Relaxed surfaces of La3B3N (P-1)

Miller indices refer to the conventional cell with roughly a = 7.8 Å, b = 7.8 Å, c = 10.6 Å, alpha = 79.5°, beta = 100.5°, gamma = 120.0°. A slab's termination, or an adsorbate's site, needn't be the most stable one. Unless it was free, the lattice is the bulk crystal's, which may come from another functional.

A (-312) slab (60 B, 60 La and 20 N atoms, net moment 11.5 μB), relaxed in r2SCAN:
140
Lattice="12.9186 0 0 1.5261 17.0472 0 0 0 29.819" pbc="T T F"
La 9.284 15.981 8.092
La 9.317 2.276 8.322
La 5.42 15.537 8.47
La 5.648 1.981 9.014
B 11.876 2.192 9.019
N 9.321 0.059 9.233
B 11.382 3.676 9.411
La 1.889 2.223 9.546
B 3.36 16.729 9.473
B 10.448 4.909 9.628
La 7.634 5.394 9.594
N 7.647 16.544 9.671
B 5.579 13.239 9.878
La 3.991 5.263 10.12
La 13.237 16.914 10.075
N 7.72 2.739 10.305
B 6.287 11.91 10.25
B 12.282 2.627 10.519
B 9.059 7.526 10.544
B 10.064 6.208 10.563
La 6.19 8.949 10.598
B 3.838 15.618 10.576
N 4.232 2.872 10.823
La 13.052 5.309 10.775
La 7.793 14.062 10.879
B 4.958 14.445 10.962
B 3.053 17.035 11.075
La 7.983 0.44 11.197
La 2.238 8.5 11.341
B 8.731 8.814 11.377
N 6.062 5.717 11.469
La 4.16 0.196 11.716
B 7.051 11.454 11.682
La 10.018 3.266 11.835
N 2.668 6.172 11.946
B 8.098 10.199 11.91
La 4.236 11.872 11.858
B 13.07 2.603 11.996
La 11.345 8.597 11.996
B 10.757 5.949 12.088
La 6.258 3.399 12.229
B 1.232 1.096 12.302
N 4.271 9.125 12.536
La 13.407 11.847 12.584
B 5.664 14.161 12.616
La 2.563 3.49 12.947
B 8.945 9.312 13.004
B 6.686 12.696 12.994
B 11.689 5.053 13.112
La 8.263 6.64 13.084
La 2.71 15.156 13.05
N 0.935 9.466 13.195
La 4.681 6.78 13.255
La 9.742 11.856 13.329
B 12.754 3.797 13.352
B 10.964 6.467 13.653
B 5.368 15.338 13.743
N 2.462 12.435 13.841
B 2.009 0.911 13.974
La 11.665 15.025 14.013
La 6.566 9.887 14.141
La 0.723 6.659 14.182
B 4.607 16.707 14.246
La 12.197 1.216 14.347
B 9.683 9.067 14.494
La 2.898 9.994 14.496
B 7.395 12.467 14.494
N 12.137 12.605 14.508
La 8.008 15.14 14.552
B 10.74 7.624 14.829
B 0.625 3.59 14.99
La 8.466 1.22 15.323
B 1.681 2.146 15.325
La 4.882 13.121 15.267
N 13.672 15.656 15.311
B 5.495 15.793 15.325
La 12.086 9.998 15.472
La 10.641 4.554 15.637
B 8.284 11.554 15.573
La 4.798 1.326 15.678
B 9.355 10.302 15.845
La 1.226 13.236 15.806
N 10.429 15.825 15.978
B 7.522 12.923 16.076
B 13.318 4.747 16.166
B 11.529 7.416 16.467
La 3.149 16.405 16.49
N 10.43 1.747 16.624
La 6.683 4.434 16.564
La 3.101 4.574 16.735
B 12.594 6.161 16.707
B 2.419 1.901 16.815
La 10.18 13.105 16.769
B 6.204 15.565 16.825
La 8.801 7.723 16.872
B 7.226 14.1 17.203
La 12.402 16.414 17.235
N 7.093 2.089 17.283
B 10.132 10.117 17.517
La 5.106 7.814 17.59
B 0.607 5.265 17.731
La 12.937 2.616 17.823
B 11.213 8.61 17.823
B 3.266 1.015 17.909
N 8.696 5.041 17.873
La 1.346 7.947 17.984
La 8.655 16.389 17.961
La 7.204 11.018 18.103
B 5.839 16.806 18.137
N 5.303 5.497 18.35
B 2.634 2.399 18.442
La 9.126 2.713 18.478
La 3.381 10.773 18.622
B 9.837 11.225 18.744
B 7.932 13.816 18.857
La 5.097 14.199 18.94
La 11.231 5.905 19.044
N 7.132 8.341 18.996
La 5.175 2.265 19.221
B 9.052 12.643 19.243
B 2.305 3.687 19.275
B 1.3 5.005 19.256
B 12.001 8.587 19.3
N 3.644 8.474 19.514
B 6.603 16.351 19.569
La 7.373 5.95 19.699
La 12.572 11.346 19.744
B 7.311 15.022 19.941
N 5.243 11.717 20.148
La 3.73 5.819 20.225
B 0.916 6.305 20.191
La 9.475 8.991 20.273
B 9.53 11.532 20.346
B 12.9 7.537 20.408
N 2.043 11.154 20.586
B 12.407 9.021 20.8
La 5.716 9.232 20.805
La 7.47 12.724 21.349
La 2.047 8.937 21.497
La 3.607 12.279 21.727

A (01-3) slab (48 B, 48 La and 16 N atoms, net moment 5.6 μB), relaxed in r2SCAN with the first 47 atoms held:
112
Lattice="7.7825 0 0 -1.6665 23.433 0 0 0 29.2798" pbc="T T F"
N 5.884 8.637 12.269
N 0.232 14.796 12.303
La 5.719 3.894 12.485
La 2.031 3.819 12.584
B -0.054 22.603 12.702
B 4.522 22.61 12.703
La -0.04 10.207 12.753
B 6.123 21.771 13.081
B 1.417 21.85 13.071
B 3.084 21.879 13.135
La 4.237 10.208 13.253
La 2.207 16.508 13.349
La 6.238 16.513 13.564
N 3.946 5.649 13.737
N 6.097 11.754 13.793
B 6.113 20.245 13.761
B 2.263 20.591 13.769
La 3.804 0.89 13.966
La 0.054 0.894 14.181
La 5.806 7.195 14.277
B 5.292 18.957 14.395
B 2.253 19.065 14.45
B -0.823 18.986 14.46
La 2.3 7.196 14.778
B 0.647 18.232 14.828
B 3.854 18.226 14.827
La 0.229 13.584 14.947
La 4.324 13.509 15.046
N 2.028 2.607 15.228
N 4.159 8.766 15.261
La 0.196 21.297 15.443
La 4.291 21.221 15.542
La 3.887 4.176 15.711
B 0.666 16.58 15.662
B 3.873 16.573 15.661
B 2.267 15.741 16.039
B 5.344 15.82 16.029
B -0.772 15.848 16.094
La 0.381 4.177 16.212
La 6.133 10.478 16.308
La 2.382 10.482 16.523
B 2.257 14.214 16.72
B 6.19 14.561 16.728
N -1.576 23.051 16.696
N 2.241 5.724 16.752
La 6.064 18.293 16.925
La 2.314 18.297 17.14
La 5.351 19.751 8.147
N 3.833 18.209 8.175
La 2.087 19.364 8.937
La 1.869 2.39 9.107
La 5.856 2.37 9.117
La 3.793 16.346 9.605
N 4.019 20.824 9.645
N 2.003 14.981 9.702
B 2.324 4.982 10.022
B 6.946 4.559 10.132
B 5.452 5.253 10.088
B 3.898 4.449 10.176
B 0.79 4.616 10.169
La 0.292 16.213 10.268
La 6.027 22.497 10.447
La 2.366 22.562 10.557
La -0.379 7.068 10.733
B 3.867 2.844 10.764
B -0.033 3.228 10.755
N 2.063 17.905 10.838
N 0.062 11.853 11.226
La 1.896 13.189 11.156
La 3.882 6.952 11.318
B 3.038 1.567 11.408
B 0.004 1.691 11.428
B 4.714 1.583 11.459
B 1.593 0.848 11.829
B 6.176 0.854 11.843
La 6.205 13.217 11.786
La 4.077 19.611 11.982
La 0.369 19.573 12.065
La 1.962 1.205 17.257
B 1.433 12.936 17.392
B 3.1 12.958 17.439
B 6.177 13.057 17.481
La 4.202 7.549 17.748
La 6.24 1.136 17.812
La 0.44 7.479 17.85
B -0.003 12.215 17.865
B 4.569 12.225 17.864
N 4.277 20.074 17.893
N 0.329 2.84 18.207
La 0.386 15.18 18.438
La 4.186 15.195 18.42
La 6.171 21.525 18.595
B 0.012 10.532 18.66
B 4.59 10.538 18.666
B 6.189 9.679 19.036
B 1.469 9.773 18.992
B 3.149 9.782 19.042
La 2.348 4.446 19.112
La 2.868 21.274 19.253
N 4.44 22.779 19.256
B 6.217 8.128 19.645
B 2.323 8.496 19.641
La 6.592 4.285 19.739
La 2.267 12.185 19.884
La 6.185 12.198 20.101
B 5.401 6.728 20.209
B 7.023 6.797 20.24
B 0.739 6.118 20.302
B 2.287 6.911 20.253
B 3.863 6.403 20.374
La 4.321 8.922 21.319
La 0.34 8.955 21.298

A (-121) slab (36 B, 36 La and 12 N atoms, net moment 7 μB), relaxed in r2SCAN:
84
Lattice="11.7064 0 0 5.745 12.1114 0 0 0 27.7351" pbc="T T F"
B 16.444 10.783 8.197
B 10.039 0.055 8.262
La 4.053 8.134 8.264
La 7.384 2.292 8.472
La 3.042 3.447 9.038
La 11.718 9.552 9.057
B 9.806 1.273 9.236
B 5.625 9.93 9.226
N 5.226 2.828 9.337
N 13.863 8.769 9.366
La 9.449 6.415 9.535
La 0.753 0.38 9.67
B 6.338 8.694 9.96
B 9.454 2.587 10.083
B 8.613 3.968 10.302
B 7.147 7.36 10.348
La 14.954 10.854 10.623
La 6.066 4.787 10.681
B 10.269 1.331 10.875
B 5.95 10.18 10.856
N 11.143 8.484 10.986
La 4.798 1.338 11.113
N 2.508 2.509 11.062
La 13.379 7.369 11.141
La 11.562 3.543 11.484
La 8.522 9.547 11.479
B 8.673 5.028 11.707
B 7.873 6.63 11.728
B 10.973 0.664 12.259
B 5.83 11.115 12.263
La 8.153 2.084 12.437
La 5.095 8.162 12.399
N 5.629 3.122 12.706
N 14.278 9.107 12.744
La 3.368 4.111 12.895
La 12.005 10.134 12.898
B 9.448 4.412 13.031
B 7.688 7.539 13.096
La 1.815 0.92 13.36
La 10.333 6.986 13.397
B 10.915 1.66 13.855
B 10.189 3.179 13.862
B 7.262 8.933 13.873
B 6.536 10.451 13.88
La 7.119 5.125 14.338
La 15.637 11.192 14.375
B 9.763 4.573 14.639
B 8.004 7.699 14.704
La 5.446 1.977 14.837
La 14.084 8 14.841
N 3.173 3.004 14.991
N 11.823 8.989 15.03
La 12.356 3.95 15.336
La 9.298 10.027 15.298
B 11.621 0.996 15.472
B 6.478 11.447 15.476
B 9.579 5.481 16.007
B 8.779 7.083 16.028
La 8.93 2.564 16.256
La 5.89 8.569 16.251
La 4.072 4.742 16.595
La 12.654 10.774 16.622
N 6.308 3.627 16.749
N 14.944 9.602 16.673
B 11.501 1.931 16.879
B 7.183 10.78 16.86
La 2.497 1.258 17.112
La 11.385 7.324 17.054
B 10.304 4.751 17.387
B 8.838 8.144 17.434
B 7.997 9.525 17.652
B 11.113 3.418 17.775
La 16.699 11.732 18.065
La 8.002 5.696 18.2
N 3.589 3.343 18.369
N 12.225 9.283 18.398
B 11.827 2.181 18.51
B 7.646 10.839 18.499
La 5.733 2.559 18.679
La 14.41 8.665 18.697
La 10.067 9.819 19.263
B 1.007 1.328 19.538
La 13.398 3.977 19.471
B 7.412 12.057 19.473
